Relaxed structures: P63/mmc V2GaC(0001) on Fd-3m Ge(111)

7 cells of V2GaC(0001) on 4 of Ge(111), with [41-50] along [10-1]; the film is strained by +3.9% and +3.9% in the plane and −3.2% along its normal. The learned potential PET-MAD placed the film on the substrate, for up to three pairs of terminations. DFT then relaxed up to 6 Å on each side of the interface, with the rest of the substrate held and the rest of the film rigid, and the same atoms of each slab alone.

The strained slab of P63/mmc V2GaC(0001) alone (14 C, 14 Ga and 28 V atoms), relaxed in r2SCAN+rVV10:
56
Lattice="8.0016 0 0 -4.0008 6.9296 0 0 0 24" pbc="T T F"
V 5.414 0.494 6.888
V 0.27 1.484 6.888
V 3.128 2.474 6.888
V 5.986 3.464 6.888
V 0.842 4.454 6.888
V 3.7 5.444 6.888
V -1.444 6.434 6.888
C 3.704 0.823 7.849
C 6.561 1.812 7.849
C 1.418 2.803 7.849
C 4.275 3.792 7.849
C -0.869 4.782 7.849
C 1.989 5.772 7.849
C -3.155 6.762 7.849
V 7.137 0.16 8.925
V 1.993 1.15 8.925
V 4.851 2.14 8.925
V -0.293 3.13 8.925
V 2.565 4.12 8.925
V -2.579 5.11 8.925
V 0.278 6.1 8.925
Ga 5.408 0.494 10.976
Ga 0.264 1.484 10.976
Ga 3.122 2.474 10.976
Ga 5.979 3.464 10.976
Ga 0.836 4.454 10.976
Ga 3.693 5.444 10.976
Ga -1.451 6.434 10.976
V 7.135 0.16 13.008
V 1.991 1.149 13.008
V 4.848 2.139 13.008
V -0.296 3.129 13.008
V 2.562 4.119 13.008
V -2.582 5.109 13.008
V 0.276 6.099 13.008
C 3.705 0.819 14.056
C 6.563 1.809 14.056
C 1.419 2.799 14.056
C 4.277 3.789 14.056
C -0.867 4.779 14.056
C 1.991 5.769 14.056
C -3.153 6.759 14.056
V 5.422 0.491 15.102
V 0.278 1.481 15.102
V 3.136 2.471 15.102
V 5.993 3.461 15.102
V 0.85 4.451 15.102
V 3.707 5.441 15.102
V -1.437 6.431 15.102
Ga 7.141 0.168 17.127
Ga 1.997 1.158 17.127
Ga 4.855 2.148 17.127
Ga -0.289 3.138 17.127
Ga 2.569 4.128 17.127
Ga -2.575 5.118 17.127
Ga 0.283 6.108 17.127
